Relaxed surfaces of Rh2GeSn (P21/c)

Miller indices refer to the conventional cell with roughly a = 7.0 Å, b = 5.8 Å, c = 7.5 Å, beta = 118.0°. A slab's termination, or an adsorbate's site, needn't be the most stable one. Unless it was free, the lattice is the bulk crystal's, which may come from another functional.

A (100) slab with OH added as an adsorbate (Ge8HORh16Sn8), relaxed in RPBE with the first 22 atoms held:
34
Lattice="5.8155 0 0 0 7.4996 0 0 0 26.3244" pbc="T T F"
Sn 4.688 1.144 6.117
Sn 4.035 4.894 6.117
Rh 0.052 3.289 7.259
Rh 2.855 7.038 7.259
Rh 2.957 2.775 7.428
Rh 5.766 6.525 7.428
Ge 1.173 1.17 7.993
Ge 1.734 4.92 7.993
Ge 4.601 2.742 9.275
Ge 4.122 6.492 9.275
Rh 2.869 1.057 9.963
Rh 0.039 4.807 9.963
Rh 5.763 0.689 10.128
Rh 2.961 4.439 10.128
Sn 1.242 2.741 11.443
Sn 1.666 6.491 11.443
Sn 4.15 1.008 12.381
Sn 4.573 4.758 12.381
Rh 2.855 3.061 13.696
Rh 0.053 6.81 13.696
Rh 5.777 2.693 13.861
Rh 2.946 6.443 13.861
Ge 1.69 1.003 14.527
Ge 1.221 4.757 14.548
Ge 4.107 2.631 15.837
Ge 4.645 6.365 15.853
Rh 0.05 0.998 16.383
Rh 2.863 4.748 16.415
Rh 2.96 0.51 16.549
Rh 5.78 4.275 16.58
Sn 1.763 2.624 17.66
Sn 1.178 6.403 17.746
O 0.998 6.636 19.749
H 0.695 5.817 20.179
